Relaxed structures: YPbPS

One point defect at a time was put into YPbPS: S-on-P antisite; S interstitial. The perfect cell has 32 atoms. Its lattice was held, and the atoms relaxed.

YPbPS (P4/mmm), relaxed in PBEsol (Quantum ESPRESSO):
{"group": "P4/mmm", "cell": {"a": 4.053, "c": 5.754}, "sites": [["P", "1c", 0.5, 0.5, 0], ["Pb", "1d", 0.5, 0.5, 0.5], ["S", "1b", 0, 0, 0.5], ["Y", "1a", 0, 0, 0]]}

A neutral S-on-P antisite in YPbPS (P4/mmm), 32-atom cell, relaxed in PBEsol (Quantum ESPRESSO):
{"group": "I4/mmm", "cell": {"a": 11.462, "c": 11.507}, "sites": [["P", "2b", 0, 0, 0.5], ["P", "4c", 0, 0.5, 0], ["P", "8h", 0.2493, 0.2493, 0], ["Pb", "4d", 0, 0.5, 0.25], ["Pb", "4e", 0, 0, 0.2582], ["Pb", "8f", 0.25, 0.25, 0.25], ["S", "2a", 0, 0, 0], ["S", "16n", 0, 0.2495, 0.2489], ["Y", "8i", 0, 0.2529, 0], ["Y", "8j", 0, 0.251, 0.5]]}

A neutral S interstitial in YPbPS (P4/mmm), 32-atom cell, relaxed in PBEsol (Quantum ESPRESSO):
{"group": "Fmm2", "cell": {"a": 16.21, "b": 16.21, "c": 11.507}, "sites": [["P", "8c", 0, 0.1236, 0.6288], ["P", "8c", 0, 0.1429, 0.1288], ["P", "16e", 0.2442, 0.1282, 0.6288], ["Pb", "8c", 0, 0.1245, 0.3779], ["Pb", "8c", 0, 0.1245, 0.8797], ["Pb", "16e", 0.25, 0.1267, 0.3788], ["S", "4a", 0, 0, 0.1289], ["S", "8d", 0.1281, 0, 0.8792], ["S", "8d", 0.1282, 0, 0.3784], ["S", "16e", 0.1236, 0.25, 0.3788], ["Y", "8d", 0.1206, 0, 0.6288], ["Y", "8d", 0.1512, 0, 0.1288], ["Y", "16e", 0.1253, 0.2484, 0.6288]]}
